Relaxed structures: Fd-3m Mg2GeO4(111) on P63/m Ba4Ta2O9(0001)

2 cells of Mg2GeO4(111) on 2 of Ba4Ta2O9(0001), with [1-10] along [11-20]; the film is strained by +4.4% and +4.4% in the plane and −2.2% along its normal. The learned potential PET-MAD placed the film on the substrate, for up to three pairs of terminations. DFT then relaxed up to 6 Å on each side of the interface, with the rest of the substrate held and the rest of the film rigid, and the same atoms of each slab alone.

The interface (24 Ba, 16 Ge, 32 Mg, 118 O and 12 Ta atoms), relaxed in r2SCAN+rVV10:
202
Lattice="6.0695 0 0 0 10.5126 0 0 0 56" pbc="T T F"
Ba 0.036 10.47 6.837
O 2.014 10.033 8.154
O 5.711 1.758 8.322
O 2.607 7.179 8.349
O 4.799 9.132 8.316
O 1.551 4.026 8.373
O 4.758 4.54 8.404
Ba 0.042 6.808 8.668
Ba 3.032 1.915 8.795
Ta 6.051 3.471 9.179
Ta 3.088 8.76 9.157
Ba 3.043 5.264 10.495
O 1.602 8.309 10.622
O 1.175 2.469 10.686
O 4.607 2.931 10.699
O 0.258 5 10.658
O 4.215 7.766 10.652
O 3.35 10.291 10.656
Ba 6.066 0.001 10.753
Ta 0 3.504 12.149
Ta 3.035 8.761 12.149
Ba 3.035 1.752 12.596
Ba 0 7.008 12.596
O 5.654 1.862 12.993
O 1.63 3.966 12.993
O 4.855 4.685 12.993
O 2.619 7.118 12.993
O 4.665 9.222 12.993
O 1.82 9.941 12.993
Ba 0 0 14.767
Ba 3.035 5.256 14.767
O 4.249 0.571 16.541
O 1.405 1.291 16.541
O 3.45 3.394 16.541
O 1.214 5.827 16.541
O 4.439 6.547 16.541
O 0.415 8.651 16.541
Ba 0 3.504 16.938
Ba 3.035 8.761 16.938
Ta 3.035 1.752 17.386
Ta 0 7.008 17.386
Ba 0 0 18.871
O 2.745 0.235 18.871
O 4.494 2.26 18.871
O 1.866 2.762 18.871
Ba 3.035 5.256 18.871
O 5.779 5.491 18.871
O 1.459 7.516 18.871
O 4.9 8.018 18.871
Ta 3.035 1.752 20.357
Ta 0 7.008 20.357
Ba 0 3.504 20.805
Ba 3.035 8.761 20.805
O 4.249 0.571 21.202
O 1.405 1.291 21.202
O 3.45 3.394 21.202
O 1.214 5.827 21.202
O 4.439 6.547 21.202
O 0.415 8.651 21.202
Ba 0 0 22.976
Ba 3.035 5.256 22.976
O 5.654 1.862 24.75
O 1.63 3.966 24.75
O 4.855 4.685 24.75
O 2.619 7.118 24.75
O 4.665 9.222 24.75
O 1.82 9.941 24.75
Ba 3.035 1.752 25.146
Ba 0 7.008 25.146
Ta 0.012 3.521 25.605
Ta 3.026 8.768 25.577
Ba 3.013 5.368 26.937
O 4.43 3.055 27.044
O 0.362 4.964 27.017
O 1.587 8.19 27.034
O 3.231 10.382 27.034
Ba 5.945 10.504 27.006
O 0.929 2.469 27.202
O 4.173 7.94 27.165
Ta 5.735 3.56 28.531
Ta 2.869 8.943 28.477
O 4.739 5.061 29.026
O 1.367 9.892 29.1
Ba 2.612 1.666 29.248
O 5.128 2.131 29.669
O 1.143 3.774 29.75
Ba 0.001 7.483 29.708
O 2.682 7.507 29.71
O 4.252 9.692 29.662
Ba 2.93 5.208 30.73
Mg 5.165 0.464 31.081
Mg 3.574 8.613 31.358
Mg 0.523 3.232 31.617
O 0.701 1.303 31.848
O 3.437 1.224 31.935
O 0.599 6.52 32.129
O 5.03 4.271 32.237
O 2.01 9.295 32.206
O 3.851 6.88 32.304
O 5.091 9.389 32.279
O 2.136 3.756 32.585
Ge 1.996 0.452 32.716
Ge 5.219 5.936 32.931
Mg 3.927 2.801 32.963
Mg 1.877 7.602 33.314
Ge 5.023 9.37 34.044
Ge 1.918 4.149 34.297
O 1.993 0.635 34.497
O 5.003 0.551 34.578
O 1.993 5.906 34.594
O 0.45 8.474 34.571
O 3.514 8.505 34.573
O 0.441 3.298 34.657
O 5.084 5.878 34.685
O 3.442 3.297 34.763
Mg 0.424 1.499 35.651
Mg 2 9.376 35.728
Mg 3.558 1.467 35.761
Mg 5.035 4.092 35.794
Mg 0.493 6.783 35.815
Mg 3.517 6.79 35.755
O 1.987 2.393 36.94
O 5.028 2.377 36.892
O 0.524 4.976 36.926
O 3.494 5.002 36.941
O 1.993 7.633 36.892
O 5.022 7.649 36.94
O 3.559 10.232 36.926
O 0.459 10.258 36.941
Ge 2.007 4.12 37.495
Ge 5.042 9.376 37.495
Mg 2 0.62 38.092
Mg 5.035 5.876 38.092
Ge 5.027 2.376 38.686
Ge 1.992 7.632 38.686
O 3.541 1.494 39.241
O 5.048 4.104 39.24
O 0.507 6.75 39.241
O 2.013 9.36 39.24
O 0.441 1.52 39.254
O 2.007 4.119 39.29
O 3.476 6.776 39.254
O 5.042 9.375 39.29
Mg 2 2.372 40.412
Mg 0.482 5 40.412
Mg 3.516 5.001 40.411
Mg 5.035 7.628 40.412
Mg 0.482 10.258 40.411
Mg 3.517 10.256 40.412
O 1.993 0.625 41.532
O 5.028 5.881 41.532
O 5.022 0.641 41.58
O 0.459 3.25 41.581
O 3.559 3.224 41.566
O 1.987 5.897 41.58
O 0.524 8.48 41.566
O 3.494 8.506 41.581
Ge 5.042 2.368 42.135
Ge 2.007 7.624 42.135
Mg 2 4.124 42.732
Mg 5.035 9.38 42.732
Ge 1.992 0.624 43.326
Ge 5.027 5.88 43.326
O 2.013 2.352 43.88
O 5.042 2.367 43.93
O 0.441 5.024 43.894
O 3.541 4.998 43.881
O 2.007 7.623 43.93
O 5.048 7.608 43.88
O 0.507 10.254 43.881
O 3.476 10.28 43.894
Mg 3.514 3.22 45.006
Mg 5.088 0.654 45.079
Mg 0.466 3.219 45.062
Mg 1.966 5.895 45.124
Mg 0.528 8.501 45.117
Mg 3.51 8.488 45.121
O 0.572 1.504 46.135
O 4.979 3.99 46.133
O 3.61 1.556 46.17
O 1.95 4.137 46.179
O 0.392 6.681 46.248
O 2.053 9.477 46.22
O 3.523 6.683 46.264
O 5.065 9.41 46.25
Ge 4.989 5.684 46.515
Ge 2.09 0.761 46.564
Mg 4.713 2.529 47.742
Ge 1.876 4.026 47.993
Ge 5.122 9.537 48.049
Mg 2.12 9.226 48.199
O 2.169 0.565 48.322
O 5.019 5.699 48.278
Mg 0.482 6.752 48.317
Mg 3.475 6.69 48.429
O 0.385 3.244 48.519
O 5.258 0.648 48.652
O 3.152 3.136 48.669
O 1.937 5.664 48.704
O 0.42 8.601 48.696
O 3.792 8.554 48.707
Mg 0.848 1.552 49.166

The strained slab of Fd-3m Mg2GeO4(111) alone (16 Ge, 32 Mg and 64 O atoms), relaxed in r2SCAN+rVV10:
112
Lattice="6.0695 0 0 0 10.5126 0 0 0 30.72" pbc="T T F"
Mg 3.867 8.427 6.619
O 0.74 1.425 7.071
O 3.434 1.382 7.066
O 4.94 4.31 7.074
O 0.085 6.851 7.093
O 2.209 9.335 7.121
O 3.388 6.727 7.243
Mg 3.465 3.237 7.418
Mg 0.406 3.29 7.379
O 1.946 4.301 7.495
O 5.197 9.409 7.457
Mg 5.13 0.742 7.555
Ge 2.072 0.446 7.726
Ge 4.88 5.954 7.776
Mg 1.65 7.456 8.027
Ge 5.11 9.236 9.212
Ge 1.94 4.311 9.265
O 5.078 0.52 9.545
O 2.022 0.581 9.517
O 0.475 3.305 9.506
O 3.413 3.314 9.524
O 4.975 5.858 9.588
O 1.936 6.009 9.635
O 0.561 8.443 9.603
O 3.59 8.487 9.619
Mg 0.465 1.513 10.655
Mg 3.549 1.493 10.652
Mg 4.999 4.099 10.653
Mg 3.489 6.78 10.709
Mg 2.049 9.341 10.693
Mg 0.466 6.772 10.762
O 5.024 2.373 11.84
O 1.989 7.629 11.84
O 1.983 2.389 11.888
O 0.52 4.972 11.874
O 3.49 4.997 11.889
O 5.018 7.645 11.888
O 3.555 10.228 11.874
O 0.455 10.254 11.889
Ge 2.003 4.116 12.443
Ge 5.038 9.372 12.443
Mg 1.996 0.616 13.039
Mg 5.031 5.872 13.039
Ge 5.024 2.372 13.634
Ge 1.989 7.628 13.634
O 0.438 1.516 14.202
O 3.538 1.49 14.188
O 2.004 4.115 14.237
O 5.044 4.1 14.188
O 0.503 6.746 14.188
O 3.472 6.772 14.202
O 2.01 9.356 14.188
O 5.039 9.371 14.237
Mg 1.996 2.367 15.359
Mg 0.478 4.995 15.359
Mg 3.513 4.997 15.359
Mg 5.031 7.624 15.359
Mg 0.478 10.253 15.359
Mg 3.513 10.252 15.359
O 1.989 0.621 16.48
O 5.018 0.636 16.528
O 0.455 3.245 16.529
O 3.555 3.219 16.514
O 1.983 5.893 16.528
O 5.024 5.877 16.48
O 0.52 8.476 16.514
O 3.49 8.502 16.529
Ge 5.038 2.364 17.083
Ge 2.003 7.62 17.083
Mg 1.996 4.12 17.679
Mg 5.031 9.376 17.679
Ge 1.989 0.62 18.274
Ge 5.024 5.876 18.274
O 2.01 2.348 18.828
O 0.438 5.02 18.842
O 3.538 4.994 18.828
O 5.044 7.604 18.828
O 0.503 10.25 18.828
O 3.472 10.276 18.842
O 5.039 2.363 18.877
O 2.004 7.619 18.877
Mg 5.085 0.649 20.026
Mg 0.462 3.215 20.009
Mg 3.51 3.215 19.954
Mg 1.962 5.891 20.071
Mg 0.524 8.497 20.065
Mg 3.506 8.483 20.068
O 0.568 1.5 21.083
O 3.606 1.552 21.118
O 4.975 3.986 21.08
O 1.947 4.133 21.126
O 0.389 6.677 21.196
O 3.519 6.679 21.212
O 5.061 9.406 21.198
O 2.049 9.473 21.168
Ge 2.086 0.757 21.511
Ge 4.985 5.68 21.462
Mg 4.71 2.525 22.69
Ge 1.872 4.022 22.941
Ge 5.118 9.532 22.997
Mg 2.116 9.222 23.146
O 5.015 5.695 23.225
O 2.165 0.56 23.27
Mg 0.478 6.748 23.264
Mg 3.471 6.686 23.377
O 0.381 3.24 23.467
O 5.254 0.644 23.6
O 3.148 3.132 23.617
O 0.417 8.596 23.644
O 1.933 5.66 23.652
O 3.788 8.55 23.655
Mg 0.845 1.547 24.114

The interface (24 Ba, 16 Ge, 32 Mg, 118 O and 12 Ta atoms), relaxed in r2SCAN+rVV10:
202
Lattice="6.0695 0 0 0 10.5126 0 0 0 56" pbc="T T F"
Ba 0.036 10.47 6.725
O 2.014 10.033 8.041
O 5.711 1.758 8.21
O 2.607 7.179 8.236
O 4.799 9.132 8.203
O 1.551 4.026 8.26
O 4.758 4.54 8.291
Ba 0.042 6.808 8.556
Ba 3.032 1.915 8.683
Ta 3.088 8.76 9.044
Ta 6.051 3.471 9.066
Ba 3.043 5.264 10.383
O 0.258 5 10.546
O 4.215 7.766 10.539
O 1.602 8.309 10.509
O 3.35 10.291 10.543
Ba 6.066 0.001 10.64
O 1.175 2.469 10.574
O 4.607 2.931 10.586
Ta 0 3.504 12.036
Ta 3.035 8.761 12.036
Ba 3.035 1.752 12.484
Ba 0 7.008 12.484
O 5.654 1.862 12.88
O 1.63 3.966 12.88
O 4.855 4.685 12.88
O 2.619 7.118 12.88
O 4.665 9.222 12.88
O 1.82 9.941 12.88
Ba 0 0 14.655
Ba 3.035 5.256 14.655
O 4.249 0.571 16.428
O 1.405 1.291 16.428
O 3.45 3.394 16.428
O 1.214 5.827 16.428
O 4.439 6.547 16.428
O 0.415 8.651 16.428
Ba 0 3.504 16.825
Ba 3.035 8.761 16.825
Ta 3.035 1.752 17.273
Ta 0 7.008 17.273
Ba 0 0 18.759
O 2.745 0.235 18.759
O 4.494 2.26 18.759
O 1.866 2.762 18.759
Ba 3.035 5.256 18.759
O 5.779 5.491 18.759
O 1.459 7.516 18.759
O 4.9 8.018 18.759
Ta 3.035 1.752 20.245
Ta 0 7.008 20.245
Ba 0 3.504 20.692
Ba 3.035 8.761 20.692
O 4.249 0.571 21.089
O 1.405 1.291 21.089
O 3.45 3.394 21.089
O 1.214 5.827 21.089
O 4.439 6.547 21.089
O 0.415 8.651 21.089
Ba 0 0 22.863
Ba 3.035 5.256 22.863
O 5.654 1.862 24.637
O 1.63 3.966 24.637
O 4.855 4.685 24.637
O 2.619 7.118 24.637
O 4.665 9.222 24.637
O 1.82 9.941 24.637
Ba 3.035 1.752 25.034
Ba 0 7.008 25.034
Ta 6.065 3.513 25.483
Ta 3.042 8.765 25.527
Ba 3.086 5.238 26.706
O 0.267 5.067 26.799
O 4.648 2.994 26.913
O 1.097 2.51 26.96
Ba 6.046 0.127 27.084
O 4.19 7.83 27.07
O 1.694 8.382 27.142
O 3.366 10.328 27.086
Ta 0.018 3.598 28.504
Ba 2.987 1.943 28.615
Ba 0.117 6.992 28.629
Ta 3.146 8.943 28.636
O 1.743 4.356 28.77
O 4.697 4.819 28.845
O 5.617 1.87 29.25
O 4.796 9.202 29.506
O 2.212 10.171 29.76
O 2.666 7.56 29.958
Ba 3.107 5.122 30.606
O 0.214 3.814 30.734
O 3.094 2.249 31.078
O 6.002 7.018 31.055
Mg 5.042 2.295 31.179
Mg 4.67 8.352 31.453
Mg 2.809 0.34 31.597
Mg 1.544 7.989 31.667
Mg 6.005 5.327 32.033
Mg 1.488 2.936 32.053
O 4.691 0.977 32.729
O 3.06 9.034 32.691
O 1.438 1.081 32.846
O 0.065 9.067 32.777
O 1.585 6.337 32.945
O 4.424 6.286 32.98
O 6.024 3.67 33.135
O 2.894 3.902 33.099
Ge 0.032 0.196 33.476
Ge 2.996 5.538 33.697
Mg 3.3 2.054 33.922
Mg 6.022 7.313 33.973
Ge 3.053 9.047 34.547
Ge 0.017 3.749 34.854
O 3.078 0.247 35.119
O 1.569 8.191 35.141
O 4.533 8.189 35.156
O 0.009 0.243 35.264
O 1.508 2.89 35.344
O 4.565 2.875 35.315
O 0.008 5.523 35.282
O 3.036 5.546 35.447
Mg 1.525 1.143 36.426
Mg 4.561 1.141 36.426
Mg 3.044 3.77 36.426
Mg 1.526 6.398 36.426
Mg 4.56 6.4 36.426
Mg 0.009 9.026 36.426
O 3.037 2.023 37.547
O 0.002 7.279 37.547
O 6.065 2.039 37.595
O 1.502 4.648 37.596
O 4.602 4.622 37.581
O 3.03 7.295 37.595
O 1.567 9.878 37.581
O 4.537 9.904 37.596
Ge 0.016 3.766 38.15
Ge 3.051 9.022 38.15
Mg 0.009 0.266 38.746
Mg 3.044 5.522 38.746
Ge 3.036 2.022 39.341
Ge 0.001 7.278 39.341
O 1.55 1.14 39.895
O 4.52 1.166 39.909
O 0.016 3.765 39.944
O 3.057 3.75 39.895
O 1.485 6.422 39.909
O 4.585 6.396 39.895
O 0.022 9.006 39.895
O 3.051 9.022 39.944
Mg 0.009 2.018 41.066
Mg 1.525 4.648 41.066
Mg 4.561 4.646 41.066
Mg 3.044 7.274 41.066
Mg 1.526 9.902 41.066
Mg 4.56 9.904 41.066
O 0.002 0.271 42.187
O 3.03 0.287 42.235
O 1.567 2.87 42.221
O 4.537 2.896 42.236
O 3.037 5.527 42.187
O 6.065 5.543 42.235
O 4.602 8.126 42.221
O 1.502 8.152 42.236
Ge 3.051 2.014 42.79
Ge 0.016 7.27 42.79
Mg 0.009 3.77 43.386
Mg 3.044 9.026 43.386
Ge 0.001 0.27 43.981
Ge 3.036 5.526 43.981
O 2.981 2.004 44.539
O 6.056 1.992 44.502
O 1.502 4.734 44.464
O 4.542 4.713 44.463
O 3.064 7.246 44.558
O 0.072 7.309 44.649
O 1.477 9.928 44.64
O 4.606 9.912 44.576
Mg 1.452 2.909 45.641
Mg 4.438 2.988 45.587
Mg 0.073 5.544 45.745
Mg 4.548 8.05 45.669
Mg 3.035 0.333 45.781
Mg 1.728 8.071 45.824
O 2.891 3.809 46.576
O 5.949 3.815 46.718
O 3.227 9.079 46.801
O 1.53 1.325 46.928
O 4.445 1.475 46.889
O 4.631 6.308 46.955
O 1.706 6.407 47.068
Ge 3.157 5.322 47.425
Ge 6.013 1.038 47.637
O 5.783 9.819 47.846
Mg 3.015 2.065 48.212
Ge 5.663 3.901 48.484
Ge 4.027 9.431 48.452
Mg 5.818 6.828 48.645
O 3.854 4.209 48.751
O 0.047 2.226 48.982
O 3.328 0.346 49.085
O 4.405 7.974 49.238
O 0.407 5.156 49.278

The strained slab of Fd-3m Mg2GeO4(111) alone (16 Ge, 32 Mg and 64 O atoms), relaxed in r2SCAN+rVV10:
112
Lattice="6.0695 0 0 0 10.5126 0 0 0 32" pbc="T T F"
O 0.009 3.791 6.655
O 3.043 1.974 6.946
O 0.008 7.34 6.97
Mg 1.487 2.95 7.585
Mg 4.601 2.948 7.586
Mg 0.008 5.465 7.606
Mg 3.043 0.442 8.007
Mg 1.407 8.1 7.989
Mg 4.678 8.1 7.99
O 3.043 9.036 8.77
O 3.042 3.88 8.869
O 1.601 6.361 8.947
O 4.486 6.362 8.949
O 1.448 1.134 8.986
O 4.639 1.133 8.983
O 0.008 9.15 8.997
O 0.007 3.809 9.093
Ge 0.009 0.324 9.608
Ge 3.043 5.501 9.552
Mg 3.042 2.197 10.054
Mg 0.009 7.1 10.121
Ge 3.042 9.024 10.694
Ge 0.006 3.767 10.804
O 3.045 0.211 11.222
O 1.558 8.153 11.217
O 4.526 8.156 11.223
O 1.525 2.907 11.343
O 4.557 2.902 11.336
O 3.045 5.521 11.347
O 0.01 0.267 11.393
O 0.01 5.518 11.365
Mg 1.527 1.143 12.47
Mg 4.562 1.142 12.47
Mg 3.045 3.77 12.47
Mg 1.527 6.398 12.47
Mg 4.561 6.4 12.47
Mg 0.011 9.026 12.47
O 3.038 2.023 13.591
O 6.067 2.039 13.639
O 1.504 4.648 13.64
O 4.604 4.622 13.625
O 0.004 7.279 13.591
O 3.032 7.295 13.639
O 1.569 9.878 13.625
O 4.539 9.904 13.64
Ge 0.018 3.766 14.194
Ge 3.052 9.023 14.194
Mg 0.01 0.266 14.79
Mg 3.045 5.522 14.79
Ge 3.038 2.022 15.385
Ge 0.003 7.278 15.385
O 1.552 1.14 15.94
O 3.059 3.75 15.939
O 4.587 6.396 15.94
O 0.024 9.007 15.939
O 4.521 1.166 15.953
O 0.018 3.765 15.988
O 1.487 6.422 15.953
O 3.053 9.022 15.988
Mg 0.011 2.018 17.11
Mg 1.527 4.648 17.11
Mg 4.562 4.646 17.11
Mg 3.045 7.274 17.11
Mg 1.527 9.902 17.11
Mg 4.561 9.904 17.11
O 0.004 0.271 18.231
O 3.038 5.527 18.231
O 3.032 0.287 18.279
O 1.569 2.87 18.265
O 4.539 2.896 18.28
O 6.067 5.543 18.279
O 4.604 8.126 18.265
O 1.504 8.152 18.28
Ge 3.052 2.014 18.834
Ge 0.018 7.27 18.834
Mg 0.01 3.77 19.43
Mg 3.045 9.027 19.43
Ge 0.003 0.27 20.025
Ge 3.038 5.526 20.025
O 6.058 1.992 20.546
O 1.504 4.734 20.508
O 4.543 4.714 20.507
O 2.982 2.004 20.583
O 3.066 7.246 20.602
O 4.608 9.912 20.619
O 0.074 7.309 20.693
O 1.479 9.928 20.684
Mg 4.44 2.988 21.631
Mg 1.454 2.91 21.685
Mg 4.55 8.05 21.713
Mg 3.037 0.333 21.825
Mg 0.075 5.544 21.789
Mg 1.73 8.071 21.868
O 2.893 3.809 22.62
O 5.951 3.815 22.762
O 3.228 9.079 22.845
O 4.446 1.475 22.933
O 1.532 1.325 22.972
O 4.632 6.308 22.998
O 1.708 6.408 23.112
Ge 3.159 5.323 23.469
Ge 6.014 1.038 23.681
O 5.784 9.819 23.89
Mg 3.017 2.065 24.256
Ge 5.665 3.901 24.529
Ge 4.029 9.431 24.496
Mg 5.819 6.828 24.689
O 3.855 4.21 24.795
O 0.048 2.226 25.026
O 3.329 0.346 25.129
O 0.409 5.156 25.322
O 4.406 7.974 25.282
